Relaxed surfaces of Li4F3 (P4/nmm)

Miller indices refer to the conventional cell with roughly a = 4.0 Å, c = 9.1 Å. A slab's termination, or an adsorbate's site, needn't be the most stable one. Unless it was free, the lattice is the bulk crystal's, which may come from another functional.

A (001) slab (12 F and 16 Li atoms), relaxed in r2SCAN with the first 14 atoms held:
28
Lattice="3.8993 0 0 0 3.8993 0 0 0 32.1371" pbc="T T F"
F 2.924 2.924 11.257
Li 2.924 0.975 11.392
Li 0.975 2.924 11.392
F 0.975 0.975 11.611
Li 0.975 0.975 13.601
Li 2.924 2.924 15.074
F 2.924 2.924 17.064
Li 2.924 0.975 17.283
Li 0.975 2.924 17.283
F 0.975 0.975 17.418
Li 0.975 0.975 19.296
F 2.924 0.975 19.354
F 0.975 2.924 19.354
Li 2.924 2.924 19.413
F 0.975 0.975 7.284
Li 2.924 0.975 7.348
Li 0.975 2.924 7.348
F 2.924 2.924 7.285
Li 0.975 0.975 9.279
F 2.924 0.975 9.338
F 0.975 2.924 9.338
Li 2.924 2.924 9.35
F 2.924 2.924 21.291
Li 2.924 0.975 21.425
Li 0.975 2.924 21.425
F 0.975 0.975 21.649
Li 0.975 0.975 23.643
Li 2.924 2.924 25.093
